Relaxed structures from a DFT study of these cases:
- a 2-atom Sb cluster on bare β-Mo2N(001)
- a single Sb adatom on bare β-Mo2N(001)
- a 3-atom Sb cluster on bare β-Mo2N(001)
- a 4-atom Sb cluster on bare β-Mo2N(001)
- a 5-atom Sb cluster on bare β-Mo2N(001)
- a 6-atom Sb cluster on bare β-Mo2N(001)

They can include metastable forms and reference structures, such as a clean host or a free molecule. Learned potentials proposed many of the starting structures, and made any amorphous part.

A slab (Mo64N32Sb), relaxed in PBEsol with the first 48 atoms held:
97
Lattice="12.0144 0 0 0 12.0144 0 0 0 24.9" pbc="T T F"
Mo 3.004 0 2
Mo 9.011 0 2
Mo 0 3.004 2
Mo 6.007 3.004 2
Mo 3.004 6.007 2
Mo 9.011 6.007 2
Mo 0 9.011 2
Mo 6.007 9.011 2
N 4.505 1.502 2.11
N 10.513 1.502 2.11
N 1.502 4.505 2.11
N 7.509 4.505 2.11
N 4.505 7.509 2.11
N 10.513 7.509 2.11
N 1.502 10.513 2.11
N 7.509 10.513 2.11
Mo 0 0 2.221
Mo 6.007 0 2.221
Mo 3.004 3.004 2.221
Mo 9.011 3.004 2.221
Mo 0 6.007 2.221
Mo 6.007 6.007 2.221
Mo 3.004 9.011 2.221
Mo 9.011 9.011 2.221
Mo 1.502 1.502 3.975
Mo 7.509 1.502 3.975
Mo 4.505 4.505 3.975
Mo 10.513 4.505 3.975
Mo 1.502 7.509 3.975
Mo 7.509 7.509 3.975
Mo 4.505 10.513 3.975
Mo 10.513 10.513 3.975
N 3.004 0 4.085
N 9.011 0 4.085
N 0 3.004 4.085
N 6.007 3.004 4.085
N 3.004 6.007 4.085
N 9.011 6.007 4.085
N 0 9.011 4.085
N 6.007 9.011 4.085
Mo 4.505 1.502 4.196
Mo 10.513 1.502 4.196
Mo 1.502 4.505 4.196
Mo 7.509 4.505 4.196
Mo 4.505 7.509 4.196
Mo 10.513 7.509 4.196
Mo 1.502 10.513 4.196
Mo 7.509 10.513 4.196
N 1.502 1.502 6.058
N 7.514 1.503 6.059
N 4.5 4.504 6.06
N 10.512 4.506 6.058
N 1.5 7.504 6.06
N 7.502 7.516 6.061
N 4.512 10.506 6.062
N 10.514 10.518 6.059
Mo 0.009 0.014 6.157
Mo 6.019 -0.001 6.164
Mo 2.99 2.995 6.158
Mo 9.025 3.013 6.157
Mo 5.996 6.008 6.164
Mo 12.006 5.993 6.157
Mo 3.005 8.999 6.164
Mo 9.01 9.022 6.164
Mo 0 3.004 6.252
Mo 6.007 3.004 6.273
Mo 3.032 6.035 6.26
Mo 8.999 6.019 6.26
Mo 0 9.011 6.273
Mo 6.007 9.011 6.275
Mo 3.015 12.003 6.26
Mo 8.983 11.986 6.26
Mo 4.506 1.499 7.941
Mo 7.508 4.508 7.941
Mo 4.499 7.503 7.945
Mo 10.509 7.51 7.941
Mo 1.505 10.512 7.941
Mo 7.515 10.519 7.945
Mo 7.484 1.48 8.032
Mo 10.553 1.542 7.995
Mo 1.462 4.465 7.995
Mo 4.53 4.527 8.032
Mo 1.524 7.534 8.032
Mo 7.526 7.492 8.031
Mo 4.489 10.529 8.031
Mo 10.49 10.488 8.032
Mo 1.466 1.538 8.068
Mo 10.549 4.47 8.068
N 3.065 2.998 8.274
N 8.949 3.01 8.274
N 6.01 6.024 8.332
N 12.008 6.069 8.274
N 3.02 9.013 8.332
N 8.994 9.008 8.332
N 0.006 11.953 8.274
N 6.005 11.998 8.332
Sb 0 3.003 9.935

A slab (Mo64N32Sb, net moment 0.1 μB), relaxed in r2SCAN+rVV10 with the first 48 atoms held:
97
Lattice="12.0144 0 0 0 12.0144 0 0 0 24.9" pbc="T T F"
Mo 3.004 0 2
Mo 9.011 0 2
Mo 0 3.004 2
Mo 6.007 3.004 2
Mo 3.004 6.007 2
Mo 9.011 6.007 2
Mo 0 9.011 2
Mo 6.007 9.011 2
N 4.505 1.502 2.11
N 10.513 1.502 2.11
N 1.502 4.505 2.11
N 7.509 4.505 2.11
N 4.505 7.509 2.11
N 10.513 7.509 2.11
N 1.502 10.513 2.11
N 7.509 10.513 2.11
Mo 0 0 2.221
Mo 6.007 0 2.221
Mo 3.004 3.004 2.221
Mo 9.011 3.004 2.221
Mo 0 6.007 2.221
Mo 6.007 6.007 2.221
Mo 3.004 9.011 2.221
Mo 9.011 9.011 2.221
Mo 1.502 1.502 3.975
Mo 7.509 1.502 3.975
Mo 4.505 4.505 3.975
Mo 10.513 4.505 3.975
Mo 1.502 7.509 3.975
Mo 7.509 7.509 3.975
Mo 4.505 10.513 3.975
Mo 10.513 10.513 3.975
N 3.004 0 4.085
N 9.011 0 4.085
N 0 3.004 4.085
N 6.007 3.004 4.085
N 3.004 6.007 4.085
N 9.011 6.007 4.085
N 0 9.011 4.085
N 6.007 9.011 4.085
Mo 4.505 1.502 4.196
Mo 10.513 1.502 4.196
Mo 1.502 4.505 4.196
Mo 7.509 4.505 4.196
Mo 4.505 7.509 4.196
Mo 10.513 7.509 4.196
Mo 1.502 10.513 4.196
Mo 7.509 10.513 4.196
N 1.501 1.498 6.068
N 7.514 1.502 6.073
N 4.495 4.499 6.073
N 10.509 4.504 6.068
N 1.496 7.499 6.073
N 7.499 7.513 6.078
N 4.51 10.503 6.078
N 10.513 10.517 6.073
Mo 0.008 0.018 6.171
Mo 6.021 -0.001 6.184
Mo 2.984 2.994 6.171
Mo 9.029 3.012 6.171
Mo 5.992 6.007 6.184
Mo 12.005 5.988 6.171
Mo 3.004 8.996 6.183
Mo 9.01 9.025 6.184
Mo 6.005 3.001 6.303
Mo 12.012 3.001 6.282
Mo 3.034 6.037 6.291
Mo 8.996 6.017 6.291
Mo 6.005 9.008 6.309
Mo 12.012 9.009 6.303
Mo 3.014 12 6.291
Mo 8.977 11.98 6.292
Mo 4.502 1.499 7.959
Mo 10.556 1.545 8.025
Mo 1.456 4.46 8.023
Mo 7.509 4.504 7.959
Mo 4.5 7.504 7.965
Mo 10.51 7.506 7.959
Mo 1.501 10.513 7.959
Mo 7.511 10.514 7.965
Mo 1.454 1.548 8.098
Mo 7.475 1.467 8.061
Mo 4.539 4.537 8.061
Mo 10.559 4.458 8.098
Mo 1.534 7.542 8.061
Mo 7.531 7.484 8.062
Mo 4.48 10.535 8.062
Mo 10.478 10.478 8.061
N 3.074 3.001 8.301
N 8.939 3.004 8.302
N 12.012 6.078 8.301
N 0 11.942 8.302
N 6.013 6.028 8.384
N 3.025 9.017 8.383
N 8.987 9.002 8.383
N 5.999 11.99 8.383
Sb 0 3.004 9.998

A slab (Mo64N32Sb), relaxed in RPBE with the first 48 atoms held:
97
Lattice="12.0144 0 0 0 12.0144 0 0 0 24.9" pbc="T T F"
Mo 3.004 0 2
Mo 9.011 0 2
Mo 0 3.004 2
Mo 6.007 3.004 2
Mo 3.004 6.007 2
Mo 9.011 6.007 2
Mo 0 9.011 2
Mo 6.007 9.011 2
N 4.505 1.502 2.11
N 10.513 1.502 2.11
N 1.502 4.505 2.11
N 7.509 4.505 2.11
N 4.505 7.509 2.11
N 10.513 7.509 2.11
N 1.502 10.513 2.11
N 7.509 10.513 2.11
Mo 0 0 2.221
Mo 6.007 0 2.221
Mo 3.004 3.004 2.221
Mo 9.011 3.004 2.221
Mo 0 6.007 2.221
Mo 6.007 6.007 2.221
Mo 3.004 9.011 2.221
Mo 9.011 9.011 2.221
Mo 1.502 1.502 3.975
Mo 7.509 1.502 3.975
Mo 4.505 4.505 3.975
Mo 10.513 4.505 3.975
Mo 1.502 7.509 3.975
Mo 7.509 7.509 3.975
Mo 4.505 10.513 3.975
Mo 10.513 10.513 3.975
N 3.004 0 4.085
N 9.011 0 4.085
N 0 3.004 4.085
N 6.007 3.004 4.085
N 3.004 6.007 4.085
N 9.011 6.007 4.085
N 0 9.011 4.085
N 6.007 9.011 4.085
Mo 4.505 1.502 4.196
Mo 10.513 1.502 4.196
Mo 1.502 4.505 4.196
Mo 7.509 4.505 4.196
Mo 4.505 7.509 4.196
Mo 10.513 7.509 4.196
Mo 1.502 10.513 4.196
Mo 7.509 10.513 4.196
N 1.502 1.502 6.127
N 7.515 1.505 6.127
N 4.5 4.503 6.127
N 10.513 4.505 6.127
N 1.499 7.503 6.127
N 7.503 7.515 6.129
N 4.511 10.507 6.13
N 10.515 10.518 6.127
Mo 0.008 0.018 6.254
Mo 6.019 -0.001 6.252
Mo 0 3.004 6.341
Mo 2.985 2.995 6.254
Mo 9.029 3.012 6.254
Mo 3.032 6.035 6.343
Mo 5.996 6.008 6.252
Mo 8.999 6.019 6.346
Mo 12.006 5.989 6.254
Mo 3.004 9 6.252
Mo 9.01 9.022 6.252
Mo 3.015 12.003 6.346
Mo 8.983 11.986 6.343
Mo 6.007 3.004 6.358
Mo 0 9.011 6.358
Mo 6.007 9.011 6.361
Mo 4.506 1.497 8.06
Mo 7.485 1.476 8.138
Mo 10.555 1.544 8.13
Mo 1.46 4.464 8.13
Mo 4.53 4.531 8.138
Mo 7.509 4.51 8.059
Mo 1.527 7.533 8.138
Mo 4.499 7.503 8.062
Mo 7.526 7.492 8.138
Mo 10.508 7.509 8.059
Mo 1.506 10.513 8.06
Mo 4.489 10.529 8.138
Mo 7.515 10.519 8.062
Mo 10.487 10.489 8.138
Mo 1.46 1.544 8.184
Mo 10.555 4.463 8.184
N 3.073 2.999 8.425
N 8.942 3.008 8.425
N 12.01 6.076 8.425
N 0.004 11.946 8.425
N 6.01 6.026 8.489
N 3.023 9.014 8.489
N 8.992 9.008 8.489
N 6.004 11.995 8.489
Sb 0 3.003 10.141

A slab (Mo64N32Sb2), relaxed in PBEsol with the first 48 atoms held:
98
Lattice="12.0144 0 0 0 12.0144 0 0 0 24.9" pbc="T T F"
Mo 3.004 0 2
Mo 9.011 0 2
Mo 0 3.004 2
Mo 6.007 3.004 2
Mo 3.004 6.007 2
Mo 9.011 6.007 2
Mo 0 9.011 2
Mo 6.007 9.011 2
N 4.505 1.502 2.11
N 10.513 1.502 2.11
N 1.502 4.505 2.11
N 7.509 4.505 2.11
N 4.505 7.509 2.11
N 10.513 7.509 2.11
N 1.502 10.513 2.11
N 7.509 10.513 2.11
Mo 0 0 2.221
Mo 6.007 0 2.221
Mo 3.004 3.004 2.221
Mo 9.011 3.004 2.221
Mo 0 6.007 2.221
Mo 6.007 6.007 2.221
Mo 3.004 9.011 2.221
Mo 9.011 9.011 2.221
Mo 1.502 1.502 3.975
Mo 7.509 1.502 3.975
Mo 4.505 4.505 3.975
Mo 10.513 4.505 3.975
Mo 1.502 7.509 3.975
Mo 7.509 7.509 3.975
Mo 4.505 10.513 3.975
Mo 10.513 10.513 3.975
N 3.004 0 4.085
N 9.011 0 4.085
N 0 3.004 4.085
N 6.007 3.004 4.085
N 3.004 6.007 4.085
N 9.011 6.007 4.085
N 0 9.011 4.085
N 6.007 9.011 4.085
Mo 4.505 1.502 4.196
Mo 10.513 1.502 4.196
Mo 1.502 4.505 4.196
Mo 7.509 4.505 4.196
Mo 4.505 7.509 4.196
Mo 10.513 7.509 4.196
Mo 1.502 10.513 4.196
Mo 7.509 10.513 4.196
Mo 12.003 6.013 5.937
N 1.503 1.498 6.058
N 7.508 1.507 6.062
N 4.516 4.498 6.058
N 10.509 4.503 6.052
N 1.499 7.495 6.06
N 7.515 7.51 6.058
N 4.494 10.504 6.067
N 10.516 10.516 6.068
Mo 5.997 0.006 6.154
Mo 3.015 2.986 6.153
Mo 9.024 3.023 6.184
Mo 6.015 6.005 6.166
Mo 2.98 8.995 6.185
Mo 9.015 9.03 6.164
Mo 12.005 12.002 6.175
Mo 3.029 0.029 6.267
Mo 9.009 0.013 6.264
Mo 6.002 3.001 6.276
Mo 11.994 2.995 6.271
Mo 3.014 6.008 6.254
Mo 8.977 5.965 6.262
Mo 0.009 9.012 6.254
Mo 6.007 9.005 6.271
Mo 7.499 4.51 7.948
N 0.002 6.028 7.928
Mo 4.524 7.496 7.937
Mo 7.491 10.521 7.943
Mo 1.518 1.539 8.028
Mo 4.499 1.49 7.951
Mo 7.522 1.486 8.032
Mo 10.509 1.494 7.955
Mo 1.478 4.523 7.953
Mo 4.468 4.517 8.025
Mo 7.502 7.488 8.028
Mo 10.544 7.538 7.974
Mo 1.446 10.487 7.999
Mo 4.535 10.53 8.037
Mo 10.444 4.442 8.08
Mo 1.573 7.63 8.081
Mo 10.547 10.438 8.074
N 6.011 0.021 8.333
N 12.002 0.058 8.297
N 3.026 2.993 8.318
N 6.001 5.989 8.331
N 8.928 9.035 8.286
N 3.097 9.055 8.327
N 8.968 2.978 8.373
Sb 11.989 8.93 9.989
Sb 0.018 5.57 10.202

A slab (Mo64N32Sb2), relaxed in PBEsol with the first 48 atoms held:
98
Lattice="12.0144 0 0 0 12.0144 0 0 0 24.9" pbc="T T F"
Mo 3.004 0 2
Mo 9.011 0 2
Mo 0 3.004 2
Mo 6.007 3.004 2
Mo 3.004 6.007 2
Mo 9.011 6.007 2
Mo 0 9.011 2
Mo 6.007 9.011 2
N 4.505 1.502 2.11
N 10.513 1.502 2.11
N 1.502 4.505 2.11
N 7.509 4.505 2.11
N 4.505 7.509 2.11
N 10.513 7.509 2.11
N 1.502 10.513 2.11
N 7.509 10.513 2.11
Mo 0 0 2.221
Mo 6.007 0 2.221
Mo 3.004 3.004 2.221
Mo 9.011 3.004 2.221
Mo 0 6.007 2.221
Mo 6.007 6.007 2.221
Mo 3.004 9.011 2.221
Mo 9.011 9.011 2.221
Mo 1.502 1.502 3.975
Mo 7.509 1.502 3.975
Mo 4.505 4.505 3.975
Mo 10.513 4.505 3.975
Mo 1.502 7.509 3.975
Mo 7.509 7.509 3.975
Mo 4.505 10.513 3.975
Mo 10.513 10.513 3.975
N 3.004 0 4.085
N 9.011 0 4.085
N 0 3.004 4.085
N 6.007 3.004 4.085
N 3.004 6.007 4.085
N 9.011 6.007 4.085
N 0 9.011 4.085
N 6.007 9.011 4.085
Mo 4.505 1.502 4.196
Mo 10.513 1.502 4.196
Mo 1.502 4.505 4.196
Mo 7.509 4.505 4.196
Mo 4.505 7.509 4.196
Mo 10.513 7.509 4.196
Mo 1.502 10.513 4.196
Mo 7.509 10.513 4.196
Mo 6.002 0.012 5.933
N 1.498 1.499 6.068
N 7.512 1.505 6.052
N 4.505 4.5 6.058
N 10.508 4.506 6.062
N 1.511 7.52 6.067
N 7.518 7.499 6.058
N 4.519 10.515 6.059
N 10.518 10.511 6.058
Mo 0.013 0.009 6.176
Mo 2.984 2.999 6.164
Mo 8.992 2.989 6.185
Mo 6.011 5.999 6.166
Mo 12.009 6.018 6.155
Mo 3.019 9.035 6.186
Mo 9.029 9 6.153
Mo 9.021 0.021 6.272
Mo 6.049 3.038 6.262
Mo 12.001 3.006 6.264
Mo 3.01 6.009 6.271
Mo 9.013 6.011 6.276
Mo 6.008 9.002 6.255
Mo 11.988 8.987 6.268
Mo 3.002 12.005 6.255
N 5.986 -0.001 7.923
Mo 1.493 4.525 7.942
Mo 7.503 4.513 7.95
Mo 4.519 7.49 7.936
Mo 4.478 1.47 7.973
Mo 10.518 1.503 7.958
Mo 4.525 4.513 8.028
Mo 10.529 4.494 8.032
Mo 1.485 7.481 8.037
Mo 7.499 7.546 8.025
Mo 10.524 7.515 7.952
Mo 7.491 10.536 7.953
Mo 10.476 10.495 8.028
Mo 1.529 10.571 8.001
Mo 1.579 1.47 8.074
Mo 7.571 1.569 8.082
Mo 4.386 10.443 8.082
N 11.956 0.013 8.297
N 2.98 3.087 8.286
N 6.026 6.013 8.331
N 11.994 6.005 8.334
N 2.962 8.918 8.326
N 9.022 8.989 8.317
N 9.037 3.047 8.371
Sb 3.091 0.028 9.99
Sb 6.452 11.992 10.202

A slab (Mo64N32Sb2, net moment 0.2 μB), relaxed in r2SCAN+rVV10 with the first 48 atoms held:
98
Lattice="12.0144 0 0 0 12.0144 0 0 0 24.9" pbc="T T F"
Mo 3.004 0 2
Mo 9.011 0 2
Mo 0 3.004 2
Mo 6.007 3.004 2
Mo 3.004 6.007 2
Mo 9.011 6.007 2
Mo 0 9.011 2
Mo 6.007 9.011 2
N 4.505 1.502 2.11
N 10.513 1.502 2.11
N 1.502 4.505 2.11
N 7.509 4.505 2.11
N 4.505 7.509 2.11
N 10.513 7.509 2.11
N 1.502 10.513 2.11
N 7.509 10.513 2.11
Mo 0 0 2.221
Mo 6.007 0 2.221
Mo 3.004 3.004 2.221
Mo 9.011 3.004 2.221
Mo 0 6.007 2.221
Mo 6.007 6.007 2.221
Mo 3.004 9.011 2.221
Mo 9.011 9.011 2.221
Mo 1.502 1.502 3.975
Mo 7.509 1.502 3.975
Mo 4.505 4.505 3.975
Mo 10.513 4.505 3.975
Mo 1.502 7.509 3.975
Mo 7.509 7.509 3.975
Mo 4.505 10.513 3.975
Mo 10.513 10.513 3.975
N 3.004 0 4.085
N 9.011 0 4.085
N 0 3.004 4.085
N 6.007 3.004 4.085
N 3.004 6.007 4.085
N 9.011 6.007 4.085
N 0 9.011 4.085
N 6.007 9.011 4.085
Mo 4.505 1.502 4.196
Mo 10.513 1.502 4.196
Mo 1.502 4.505 4.196
Mo 7.509 4.505 4.196
Mo 4.505 7.509 4.196
Mo 10.513 7.509 4.196
Mo 1.502 10.513 4.196
Mo 7.509 10.513 4.196
Mo 12.003 6.014 5.943
N 1.499 1.495 6.071
N 7.504 1.503 6.078
N 4.515 4.495 6.072
N 10.511 4.506 6.071
N 1.491 7.483 6.078
N 7.514 7.511 6.072
N 4.484 10.496 6.086
N 10.515 10.516 6.081
Mo 5.993 0.004 6.175
Mo 3.017 2.981 6.167
Mo 9.02 3.023 6.196
Mo 6.015 6.006 6.183
Mo 2.969 8.994 6.206
Mo 9.018 9.031 6.185
Mo 12.007 11.998 6.188
Mo 3.034 0.034 6.298
Mo 9.006 0.01 6.296
Mo 5.997 2.996 6.31
Mo 11.993 2.995 6.304
Mo 3.012 6.007 6.284
Mo 8.971 5.959 6.292
Mo 0.007 9.008 6.285
Mo 6.008 9.007 6.301
Mo 4.497 1.491 7.974
Mo 10.512 1.49 7.972
Mo 1.458 4.521 7.982
Mo 7.496 4.511 7.965
N 0.005 6.033 7.967
Mo 4.523 7.495 7.953
Mo 10.553 7.534 7.999
Mo 1.441 10.495 8.026
Mo 7.494 10.519 7.961
Mo 1.53 1.546 8.056
Mo 7.525 1.479 8.061
Mo 10.423 4.416 8.119
Mo 4.454 4.529 8.053
Mo 7.509 7.477 8.056
Mo 1.597 7.667 8.109
Mo 10.55 10.417 8.106
Mo 4.55 10.545 8.068
N 12.001 0.065 8.325
N 8.922 9.03 8.327
N 6.02 0.028 8.387
N 3.032 2.995 8.361
N 8.95 2.966 8.421
N 5.997 5.987 8.376
N 3.119 9.079 8.371
Sb 11.993 8.914 10.028
Sb 11.989 5.291 10.264

A slab (Mo64N32Sb2), relaxed in RPBE with the first 48 atoms held:
98
Lattice="12.0144 0 0 0 12.0144 0 0 0 24.9" pbc="T T F"
Mo 3.004 0 2
Mo 9.011 0 2
Mo 0 3.004 2
Mo 6.007 3.004 2
Mo 3.004 6.007 2
Mo 9.011 6.007 2
Mo 0 9.011 2
Mo 6.007 9.011 2
N 4.505 1.502 2.11
N 10.513 1.502 2.11
N 1.502 4.505 2.11
N 7.509 4.505 2.11
N 4.505 7.509 2.11
N 10.513 7.509 2.11
N 1.502 10.513 2.11
N 7.509 10.513 2.11
Mo 0 0 2.221
Mo 6.007 0 2.221
Mo 3.004 3.004 2.221
Mo 9.011 3.004 2.221
Mo 0 6.007 2.221
Mo 6.007 6.007 2.221
Mo 3.004 9.011 2.221
Mo 9.011 9.011 2.221
Mo 1.502 1.502 3.975
Mo 7.509 1.502 3.975
Mo 4.505 4.505 3.975
Mo 10.513 4.505 3.975
Mo 1.502 7.509 3.975
Mo 7.509 7.509 3.975
Mo 4.505 10.513 3.975
Mo 10.513 10.513 3.975
N 3.004 0 4.085
N 9.011 0 4.085
N 0 3.004 4.085
N 6.007 3.004 4.085
N 3.004 6.007 4.085
N 9.011 6.007 4.085
N 0 9.011 4.085
N 6.007 9.011 4.085
Mo 4.505 1.502 4.196
Mo 10.513 1.502 4.196
Mo 1.502 4.505 4.196
Mo 7.509 4.505 4.196
Mo 4.505 7.509 4.196
Mo 10.513 7.509 4.196
Mo 1.502 10.513 4.196
Mo 7.509 10.513 4.196
Mo 12.005 6.014 5.999
N 1.5 1.496 6.129
N 7.51 1.507 6.133
N 4.514 4.497 6.125
N 10.51 4.502 6.109
N 1.503 7.499 6.112
N 7.515 7.511 6.124
N 4.492 10.503 6.139
N 10.516 10.517 6.145
Mo 5.996 0.005 6.248
Mo 3.011 2.987 6.242
Mo 9.026 3.026 6.274
Mo 3.015 6.007 6.338
Mo 6.013 6.005 6.255
Mo 8.979 5.97 6.344
Mo 0.004 9.008 6.339
Mo 2.971 8.996 6.28
Mo 9.02 9.028 6.261
Mo 12.007 11.997 6.283
Mo 3.027 0.026 6.355
Mo 9.012 0.015 6.355
Mo 6.007 3.004 6.364
Mo 12.002 3.001 6.362
Mo 6.003 9.005 6.356
N 0 6.028 8.016
Mo 1.524 1.531 8.137
Mo 4.498 1.492 8.07
Mo 7.523 1.486 8.14
Mo 10.508 1.494 8.076
Mo 1.469 4.531 8.08
Mo 4.47 4.516 8.13
Mo 7.499 4.51 8.065
Mo 4.519 7.499 8.053
Mo 7.498 7.489 8.132
Mo 10.542 7.53 8.093
Mo 1.449 10.482 8.132
Mo 4.538 10.537 8.145
Mo 7.494 10.524 8.062
Mo 10.461 4.456 8.193
Mo 1.553 7.621 8.187
Mo 10.555 10.431 8.195
N 8.924 9.032 8.437
N 6.013 0.026 8.499
N 12.004 0.058 8.463
N 3.025 2.996 8.472
N 8.972 2.985 8.523
N 5.999 5.989 8.486
N 3.096 9.054 8.473
Sb 11.983 8.867 10.202
Sb 0.003 5.471 10.445

A slab (Mo64N32Sb3), relaxed in PBEsol with the first 48 atoms held:
99
Lattice="12.0144 0 0 0 12.0144 0 0 0 24.9" pbc="T T F"
Mo 3.004 0 2
Mo 9.011 0 2
Mo 0 3.004 2
Mo 6.007 3.004 2
Mo 3.004 6.007 2
Mo 9.011 6.007 2
Mo 0 9.011 2
Mo 6.007 9.011 2
N 4.505 1.502 2.11
N 10.513 1.502 2.11
N 1.502 4.505 2.11
N 7.509 4.505 2.11
N 4.505 7.509 2.11
N 10.513 7.509 2.11
N 1.502 10.513 2.11
N 7.509 10.513 2.11
Mo 0 0 2.221
Mo 6.007 0 2.221
Mo 3.004 3.004 2.221
Mo 9.011 3.004 2.221
Mo 0 6.007 2.221
Mo 6.007 6.007 2.221
Mo 3.004 9.011 2.221
Mo 9.011 9.011 2.221
Mo 1.502 1.502 3.975
Mo 7.509 1.502 3.975
Mo 4.505 4.505 3.975
Mo 10.513 4.505 3.975
Mo 1.502 7.509 3.975
Mo 7.509 7.509 3.975
Mo 4.505 10.513 3.975
Mo 10.513 10.513 3.975
N 3.004 0 4.085
N 9.011 0 4.085
N 0 3.004 4.085
N 6.007 3.004 4.085
N 3.004 6.007 4.085
N 9.011 6.007 4.085
N 0 9.011 4.085
N 6.007 9.011 4.085
Mo 4.505 1.502 4.196
Mo 10.513 1.502 4.196
Mo 1.502 4.505 4.196
Mo 7.509 4.505 4.196
Mo 4.505 7.509 4.196
Mo 10.513 7.509 4.196
Mo 1.502 10.513 4.196
Mo 7.509 10.513 4.196
N 7.5 1.518 6.047
Mo 9.028 8.993 5.997
N 4.49 10.522 6.047
Mo 5.972 0.035 6.127
N 1.499 1.488 6.059
Mo 3.022 2.986 6.149
N 4.519 4.508 6.059
N 10.513 4.507 6.058
Mo 0.014 5.994 6.143
N 1.501 7.509 6.058
N 7.511 7.517 6.056
N 10.505 10.511 6.057
Mo 9.03 0.03 6.249
Mo 9.018 3.023 6.167
Mo 6.043 6.021 6.187
Mo 8.968 5.968 6.238
Mo 2.985 9.003 6.167
Mo 5.976 8.992 6.248
Mo 0.039 9.053 6.238
Mo 12.001 11.979 6.187
Mo 3.031 0.03 6.261
Mo 5.978 2.976 6.261
Mo 12.013 2.981 6.258
Mo 3.026 6.009 6.258
Mo 1.527 4.48 7.935
Mo 7.499 10.524 7.924
Mo 1.509 1.53 8.028
Mo 4.508 1.499 7.953
Mo 7.514 1.466 8.014
Mo 10.514 1.508 7.954
Mo 4.476 4.498 8.028
Mo 7.564 4.548 8.022
Mo 4.499 7.508 7.953
Mo 10.55 7.472 7.996
N 9.047 8.974 8.001
Mo 1.46 10.457 8.022
Mo 4.542 10.507 8.014
Mo 10.456 4.537 8.061
Mo 7.464 7.404 8.093
Mo 1.471 7.565 8.06
Mo 10.617 10.558 8.094
N 0.091 5.916 8.231
N 5.986 0.021 8.292
N 0.043 0.083 8.332
N 9.006 2.949 8.298
N 3.026 2.981 8.332
N 5.924 5.964 8.332
N 3.059 9.016 8.297
Sb 9.05 6.062 9.984
Sb 11.961 8.972 9.984
Sb 8.529 9.51 10.211

A slab (Mo64N32Sb3), relaxed in PBEsol with the first 48 atoms held:
99
Lattice="12.0144 0 0 0 12.0144 0 0 0 24.9" pbc="T T F"
Mo 3.004 0 2
Mo 9.011 0 2
Mo 0 3.004 2
Mo 6.007 3.004 2
Mo 3.004 6.007 2
Mo 9.011 6.007 2
Mo 0 9.011 2
Mo 6.007 9.011 2
N 4.505 1.502 2.11
N 10.513 1.502 2.11
N 1.502 4.505 2.11
N 7.509 4.505 2.11
N 4.505 7.509 2.11
N 10.513 7.509 2.11
N 1.502 10.513 2.11
N 7.509 10.513 2.11
Mo 0 0 2.221
Mo 6.007 0 2.221
Mo 3.004 3.004 2.221
Mo 9.011 3.004 2.221
Mo 0 6.007 2.221
Mo 6.007 6.007 2.221
Mo 3.004 9.011 2.221
Mo 9.011 9.011 2.221
Mo 1.502 1.502 3.975
Mo 7.509 1.502 3.975
Mo 4.505 4.505 3.975
Mo 10.513 4.505 3.975
Mo 1.502 7.509 3.975
Mo 7.509 7.509 3.975
Mo 4.505 10.513 3.975
Mo 10.513 10.513 3.975
N 3.004 0 4.085
N 9.011 0 4.085
N 0 3.004 4.085
N 6.007 3.004 4.085
N 3.004 6.007 4.085
N 9.011 6.007 4.085
N 0 9.011 4.085
N 6.007 9.011 4.085
Mo 4.505 1.502 4.196
Mo 10.513 1.502 4.196
Mo 1.502 4.505 4.196
Mo 7.509 4.505 4.196
Mo 4.505 7.509 4.196
Mo 10.513 7.509 4.196
Mo 1.502 10.513 4.196
Mo 7.509 10.513 4.196
Mo 3.001 9.009 5.93
N 1.501 1.507 6.051
N 7.506 1.494 6.062
Mo 3.003 3.004 6.124
N 4.507 4.502 6.057
N 10.517 4.516 6.063
N 1.5 7.521 6.061
N 7.508 7.505 6.061
N 4.506 10.504 6.064
N 10.516 10.523 6.062
Mo 0.01 0.029 6.174
Mo 3.025 0.01 6.246
Mo 9.012 3.003 6.154
Mo 0.016 6.039 6.183
Mo 2.985 5.995 6.248
Mo 6.001 5.977 6.175
Mo 9.013 9.011 6.164
Mo 5.991 11.985 6.186
Mo 9.016 0.002 6.273
Mo 6.034 3.02 6.251
Mo 11.983 2.983 6.252
Mo 9.009 6.011 6.271
Mo 6.054 9.046 6.25
Mo 11.976 8.992 6.253
Mo 7.524 4.491 7.949
N 3.003 8.998 7.908
Mo 4.452 1.477 7.986
Mo 7.505 1.531 8.032
Mo 10.5 1.521 7.953
Mo 1.56 4.536 7.992
Mo 10.504 4.477 8.032
Mo 4.462 7.502 7.981
Mo 7.503 7.532 8.029
Mo 10.497 7.52 7.95
Mo 1.568 10.504 8.008
Mo 7.528 10.502 7.953
Mo 10.508 10.493 8.032
Mo 1.481 1.389 8.065
Mo 4.509 4.618 8.069
Mo 1.442 7.39 8.086
Mo 4.543 10.62 8.1
N 3.002 3.006 8.192
N 6.105 0.019 8.331
N 11.923 -0.001 8.308
N 9.007 3.002 8.338
N 6.095 6.004 8.306
N 11.916 5.976 8.328
N 9.011 9.007 8.338
Sb 3.014 0.109 10.02
Sb 3.019 6.03 9.983
Sb 3.013 9.237 10.377
